Relaxed structures from a DFT study of these cases:
- Ge on Cu's site in CuAl2 (I4/mcm)
- Ge on Al's site in CuAl2 (I4/mcm)

They can include metastable forms and reference structures, such as a clean host or a free molecule. Learned potentials proposed many of the starting structures, and made any amorphous part.

A periodic cell (Al128Cu63Ge), relaxed in r2SCAN:
192
Lattice="-12.0028 0 -9.6007 0 12.0028 -9.6007 12.0028 0 -9.6007" pbc="T T T"
Al 0.952 8.047 -23.998
Al -0.957 9.961 -24.005
Al 2.041 11.046 -24.005
Al -3.956 11.051 -23.998
Cu 0 6.001 -22.801
Cu -2.999 9.003 -22.799
Cu 3 9.004 -22.799
Al 2.042 6.962 -21.601
Al -0.956 8.045 -21.6
Al -5.041 9.961 -21.601
Al 0.956 9.958 -21.601
Al -2.045 11.047 -21.601
Al 3.958 11.047 -21.6
Cu 0 5.996 -20.402
Cu -3 9.003 -20.402
Cu 3 9.003 -20.402
Al -0.974 3.963 -19.203
Al -3.96 5.058 -19.201
Al 2.051 5.056 -19.199
Al -2.042 6.962 -19.202
Al 3.961 6.961 -19.203
Al -5.041 8.042 -19.203
Al 0.956 8.045 -19.203
Al 6.945 8.043 -19.201
Al -6.947 9.952 -19.199
Al -0.956 9.958 -19.202
Al 5.041 9.961 -19.202
Al -3.958 11.047 -19.203
Al 2.045 11.047 -19.202
Al 8.04 11.029 -19.203
Al 0.991 2.152 -19.14
Al -9.851 11.012 -19.14
Cu 0 0 -18.007
Cu -3.018 3.029 -17.988
Cu 3.029 3.018 -17.988
Cu -6.001 6.001 -18.001
Cu 0 6.001 -18.002
Cu 6.001 6.001 -18.001
Cu -8.985 8.974 -17.988
Cu -3 9.004 -18.004
Cu 2.999 9.003 -18.004
Cu 8.974 8.985 -17.988
Al -3.964 0.964 -16.786
Al 2.055 0.95 -16.804
Al -0.95 2.055 -16.804
Al -5.054 3.96 -16.794
Al 0.964 3.964 -16.786
Al -2.041 5.051 -16.794
Al 3.96 5.054 -16.794
Al 8.042 6.949 -16.794
Al -3.957 6.957 -16.805
Al 2.045 6.961 -16.806
Al -6.949 8.042 -16.794
Al -0.952 8.047 -16.805
Al 5.046 8.045 -16.805
Al 11.039 8.039 -16.786
Al -11.052 9.948 -16.804
Al -5.042 9.958 -16.806
Al 0.957 9.961 -16.798
Al 6.952 9.962 -16.794
Al -8.039 11.039 -16.786
Al -2.041 11.046 -16.798
Al 3.956 11.051 -16.805
Al 9.948 11.052 -16.804
Cu 0 0 -15.6
Cu -2.998 3.006 -15.595
Cu 3.006 2.998 -15.595
Cu -6.001 6.001 -15.601
Cu 0.004 6.001 -15.601
Cu 6.001 6.001 -15.601
Cu -9.004 8.997 -15.595
Cu -2.998 8.997 -15.608
Cu 3.006 9.004 -15.608
Cu 8.997 9.004 -15.595
Cu -6.001 11.999 -15.601
Al -2.041 0.957 -14.405
Al 3.956 0.952 -14.397
Al -5.042 2.045 -14.396
Al 0.957 2.041 -14.405
Al 6.952 2.041 -14.408
Al -6.949 3.96 -14.408
Al -0.952 3.956 -14.397
Al 5.046 3.957 -14.398
Al -3.957 5.046 -14.398
Al 2.045 5.042 -14.396
Al -9.962 5.051 -14.408
Al 8.042 5.054 -14.408
Al 3.96 6.949 -14.408
Al -8.045 6.957 -14.398
Al -2.041 6.952 -14.408
Al 9.958 6.961 -14.396
Al -5.054 8.042 -14.408
Al 0.964 8.039 -14.416
Al 6.957 8.045 -14.398
Al -0.95 9.948 -14.399
Al -6.961 9.958 -14.396
Al 5.051 9.962 -14.408
Al -3.964 11.039 -14.416
Al 2.055 11.052 -14.399
Cu -6.001 0 -13.2
Cu 0 0 -13.199
Cu 6.001 0 -13.2
Cu -8.985 3.029 -13.215
Cu -3 2.999 -13.198
Cu 2.999 3 -13.198
Cu 8.974 3.018 -13.215
Cu -6.001 6.001 -13.202
Cu 0 6.001 -13.2
Cu 6.001 6.001 -13.202
Cu -3.018 8.974 -13.215
Cu 3.029 8.985 -13.215
Al -9.851 0.991 -12.063
Al 11.012 2.152 -12.063
Al 0.991 9.851 -12.063
Al -2.152 11.012 -12.063
Al -3.958 0.956 -11.999
Al 2.045 0.956 -12
Al 8.04 0.974 -12
Al -0.956 2.045 -12
Al 5.041 2.042 -12.001
Al -6.947 2.051 -12.004
Al -11.029 3.963 -12
Al -5.041 3.961 -12
Al 0.956 3.958 -11.999
Al 6.945 3.96 -12.002
Al -2.042 5.041 -12.001
Al 3.961 5.041 -12
Al -8.043 5.058 -12.002
Al 9.952 5.056 -12.004
Al -3.96 6.945 -12.002
Al 2.051 6.947 -12.004
Al 8.042 6.961 -12
Al -6.961 8.042 -12
Al -0.974 8.04 -12
Al 5.058 8.043 -12.002
Al -5.056 9.952 -12.004
Al 3.963 11.029 -12
Cu -6.006 0 -10.801
Cu 0 0 -10.801
Cu 6.006 0 -10.801
Cu -8.993 3.01 -10.801
Cu -3 3 -10.801
Cu 3 3 -10.801
Cu 8.993 3.01 -10.801
Cu -6.001 6.001 -10.801
Cu 0 6.006 -10.801
Cu 6.001 6.001 -10.801
Cu -3.01 8.993 -10.801
Cu 3.01 8.993 -10.801
Al -8.04 0.974 -9.602
Al -2.045 0.956 -9.601
Al 3.958 0.956 -9.603
Al -5.041 2.042 -9.601
Al 0.956 2.045 -9.601
Al 6.947 2.051 -9.598
Al -6.945 3.96 -9.6
Al -0.956 3.958 -9.603
Al 5.041 3.961 -9.602
Al -3.961 5.041 -9.602
Al 2.042 5.041 -9.601
Al -2.051 6.947 -9.598
Al 3.96 6.945 -9.6
Al 0.974 8.04 -9.602
Al 9.851 0.991 -9.539
Al -0.991 9.851 -9.539
Cu -6.001 0 -8.401
Cu 0 0 -8.403
Cu 6.001 0 -8.401
Cu -2.999 3 -8.403
Cu 3 2.999 -8.403
Cu 0 6.001 -8.401
Al -3.956 0.952 -7.205
Al 2.041 0.957 -7.197
Al -6.952 2.041 -7.193
Al -0.957 2.041 -7.197
Al 5.042 2.045 -7.205
Al -5.046 3.957 -7.204
Al 0.952 3.956 -7.205
Al -2.045 5.042 -7.205
Al 3.957 5.046 -7.204
Al 2.041 6.952 -7.193
Cu 0 0 -6.002
Cu 6.001 0.004 -6
Cu -3.006 2.998 -6.007
Cu 2.998 3.006 -6.007
Cu -0.004 6.001 -6
Al -2.055 0.95 -4.798
Al 3.964 0.964 -4.816
Al 0.95 2.055 -4.798
Al -0.964 3.964 -4.816
Cu 0 0 -3.595
Ge 0 0 -1.2

A periodic cell (Al127Cu64Ge), relaxed in r2SCAN:
192
Lattice="-12.0028 0 -9.6007 0 12.0028 -9.6007 12.0028 0 -9.6007" pbc="T T T"
Cu 0.001 12 -27.602
Al -2.051 11.048 -26.389
Cu 0 12 -25.201
Al 0.955 8.043 -23.998
Al -0.959 9.957 -23.998
Al -3.955 11.05 -24
Al 2.044 11.046 -24.001
Cu -0.001 5.997 -22.799
Cu -3.005 9.001 -22.799
Cu 3.001 9.001 -22.801
Al 2.046 6.955 -21.602
Al -0.958 8.044 -21.602
Al -5.049 9.96 -21.602
Al 0.956 9.958 -21.602
Al -2.047 11.048 -21.602
Al 3.956 11.045 -21.602
Al -8.025 11.056 -21.602
Cu -0.001 5.997 -20.404
Cu -3.005 9.001 -20.404
Cu 3.001 9.001 -20.402
Al 0.962 2.035 -19.204
Al -0.953 3.947 -19.205
Al -3.959 5.043 -19.202
Al 2.048 5.047 -19.203
Al -2.048 6.954 -19.205
Al 3.961 6.96 -19.204
Al -5.055 8.049 -19.205
Al 0.955 8.043 -19.205
Al 6.962 8.048 -19.203
Al -6.967 9.964 -19.204
Al -0.959 9.957 -19.205
Al 5.046 9.956 -19.201
Al -9.963 11.042 -19.209
Al -3.955 11.05 -19.203
Al 2.044 11.046 -19.203
Al 8.04 11.044 -19.197
Cu -3 3 -18.001
Cu 3.002 2.999 -18.003
Cu -6.002 6.002 -18.001
Cu -0.002 5.996 -18.009
Cu 6.002 6.003 -18.002
Cu -9.005 9.003 -18.001
Cu -3.006 9 -18.009
Cu 2.998 9.002 -18.003
Cu 8.99 9 -17.991
Cu 0 12 -18.003
Al 2.044 0.955 -16.8
Al -0.956 2.041 -16.803
Al -5.044 3.958 -16.8
Al 0.955 3.951 -16.806
Al -2.046 5.043 -16.804
Al 3.958 5.044 -16.802
Al -9.957 6.951 -16.789
Al -3.959 6.956 -16.804
Al 2.046 6.951 -16.814
Al 8.044 6.956 -16.799
Al -6.962 8.046 -16.803
Al -0.962 8.041 -16.811
Al 5.041 8.046 -16.8
Al 11.041 8.041 -16.791
Al -11.05 9.954 -16.801
Al -5.052 9.958 -16.806
Al 0.952 9.954 -16.802
Al 6.951 9.958 -16.796
Al -8.047 11.046 -16.8
Al -2.051 11.048 -16.814
Al 3.956 11.046 -16.803
Cu -2.999 3.002 -15.6
Cu 3.001 2.999 -15.602
Cu -6.001 6.003 -15.6
Cu -0.002 5.989 -15.611
Cu 6.001 6.002 -15.602
Cu -9.005 9.002 -15.6
Cu -3.013 9 -15.611
Cu 2.998 9.003 -15.602
Cu 8.997 9 -15.593
Cu 0.001 12 -15.602
Al -2.043 0.96 -14.398
Al 3.956 0.955 -14.402
Al -5.042 2.047 -14.402
Al 0.954 2.045 -14.402
Al 6.957 2.045 -14.403
Al -6.955 3.96 -14.402
Al -0.954 3.962 -14.399
Al 5.045 3.956 -14.403
Al -9.955 5.047 -14.399
Al 2.042 5.04 -14.406
Al 8.044 5.043 -14.401
Al -3.951 5.051 -14.402
Al -8.042 6.96 -14.398
Al -2.032 6.97 -14.401
Al 3.953 6.955 -14.405
Al 9.955 6.954 -14.397
Al -5.041 8.048 -14.399
Al 0.955 8.027 -14.446
Al 6.948 8.049 -14.398
Al -6.957 9.956 -14.402
Al -0.975 9.957 -14.446
Al 5.036 9.964 -14.398
Al -3.962 11.044 -14.406
Al 2.04 11.042 -14.393
Cu -5.995 0.006 -13.202
Cu -0.001 0.001 -13.2
Cu 5.997 -0.001 -13.202
Cu -8.996 3.007 -13.202
Cu -2.998 3.007 -13.201
Cu 3 2.996 -13.202
Cu 9.004 2.999 -13.202
Cu -5.995 6.004 -13.201
Cu 0.006 6.019 -13.202
Cu 5.999 6.003 -13.202
Cu -2.983 9.008 -13.202
Cu 2.991 8.996 -13.199
Cu -0.007 11.993 -13.199
Al -9.949 0.977 -12.001
Al -3.953 0.962 -12.001
Al 2.043 0.955 -12.001
Al 8.025 0.973 -12.001
Al -6.955 2.047 -12.001
Al 5.044 2.043 -12.001
Al -0.952 2.051 -12.001
Al -11.045 3.954 -12.001
Al -5.043 3.96 -12.001
Al 0.959 3.964 -12.001
Al 6.957 3.956 -12.001
Al -8.04 5.049 -12.001
Al 3.974 5.024 -12.001
Al 9.956 5.043 -12.001
Al -2.038 5.052 -12.001
Al 2.073 6.914 -12.001
Al -3.95 6.964 -12.001
Al 8.044 6.955 -12.001
Al -6.952 8.05 -12.001
Al 5.039 8.048 -12.001
Al -0.928 8.074 -12.001
Ge 0.911 9.913 -12.001
Al -5.038 9.961 -12.001
Al -2.088 11.075 -12.001
Cu -5.995 0.006 -10.8
Cu -0.001 0.001 -10.801
Cu 5.997 -0.001 -10.8
Cu -8.996 3.007 -10.8
Cu -2.998 3.007 -10.801
Cu 3 2.996 -10.8
Cu 9.004 2.999 -10.8
Cu -5.995 6.004 -10.801
Cu 0.006 6.019 -10.8
Cu 5.999 6.003 -10.8
Cu -2.983 9.008 -10.8
Cu 2.991 8.996 -10.803
Cu -0.007 11.993 -10.803
Al -8.047 0.955 -9.602
Al -2.043 0.96 -9.604
Al 3.956 0.955 -9.599
Al 9.955 0.952 -9.597
Al -5.042 2.047 -9.6
Al 0.954 2.045 -9.6
Al 6.957 2.045 -9.598
Al -6.955 3.96 -9.6
Al -0.954 3.962 -9.603
Al 5.045 3.956 -9.598
Al 2.042 5.04 -9.596
Al -3.951 5.051 -9.6
Al -2.032 6.97 -9.601
Al 3.953 6.955 -9.597
Al 0.955 8.027 -9.556
Al -0.975 9.957 -9.556
Cu -6.003 0.001 -8.402
Cu 6 0 -8.4
Cu -2.999 3.002 -8.401
Cu 3.001 2.999 -8.4
Cu -0.002 5.989 -8.391
Al -3.958 0.957 -7.201
Al 2.044 0.955 -7.202
Al 8.044 0.957 -7.2
Al -6.954 2.048 -7.2
Al -0.956 2.041 -7.199
Al 5.048 2.048 -7.201
Al -5.044 3.958 -7.202
Al 0.955 3.951 -7.196
Al -2.046 5.043 -7.198
Al 3.958 5.044 -7.2
Cu -6.003 0 -6.001
Cu 5.999 0.001 -5.999
Cu -3 3 -6.001
Cu 3.002 2.999 -5.999
Cu -0.002 5.996 -5.993
Al -2.047 0.952 -4.804
Al 3.956 0.955 -4.799
Al 0.962 2.035 -4.798
Al -0.953 3.947 -4.797
Al -0.954 2.039 -2.4
